Relaxed crystal structures

Ta5Si3 (P63/mcm), relaxed in r2SCAN:
{"group": "P6_3/mcm", "cell": {"a": 7.495, "c": 5.234}, "sites": [["Ta", "4d", "1/3", "2/3", 0], ["Ta", "6g", 0.2463, 0, 0.25], ["Si", "6g", 0.6044, 0, 0.25]]}

Ta5Si3B (P63/mcm), relaxed in r2SCAN:
{"group": "P6_3/mcm", "cell": {"a": 7.581, "c": 5.256}, "sites": [["Ta", "4d", "1/3", "2/3", 0], ["Ta", "6g", 0.2474, 0, 0.25], ["Si", "6g", 0.5971, 0, 0.25], ["B", "2b", 0, 0, 0]]}

Ta3W2Si3B (P63/mcm), relaxed in r2SCAN:
{"group": "P6_3/mcm", "cell": {"a": 7.509, "c": 5.167}, "sites": [["W", "4d", "1/3", "2/3", 0], ["Ta", "6g", 0.2473, 0, 0.25], ["Si", "6g", 0.5951, 0, 0.25], ["B", "2b", 0, 0, 0]]}

Nb5Si3B (P63/mcm), relaxed in r2SCAN:
{"group": "P6_3/mcm", "cell": {"a": 7.639, "c": 5.262}, "sites": [["Nb", "4d", "1/3", "2/3", 0], ["Nb", "6g", 0.2474, 0, 0.25], ["Si", "6g", 0.5978, 0, 0.25], ["B", "2b", 0, 0, 0]]}

Ta6Si3B (P63/mcm), relaxed in r2SCAN:
{"group": "P6_3/mcm", "cell": {"a": 5.235, "c": 13.316}, "sites": [["Ta", "12k", 0.3429, 0, 0.0968], ["Si", "6g", 0.6749, 0, 0.25], ["B", "2b", 0, 0, 0]]}

Ta5OsSi3 (P63/mcm), relaxed in r2SCAN:
{"group": "P6_3/mcm", "cell": {"a": 7.89, "c": 5.345}, "sites": [["Ta", "4d", "1/3", "2/3", 0], ["Ta", "6g", 0.2826, 0, 0.25], ["Si", "6g", 0.6119, 0, 0.25], ["Os", "2b", 0, 0, 0]]}
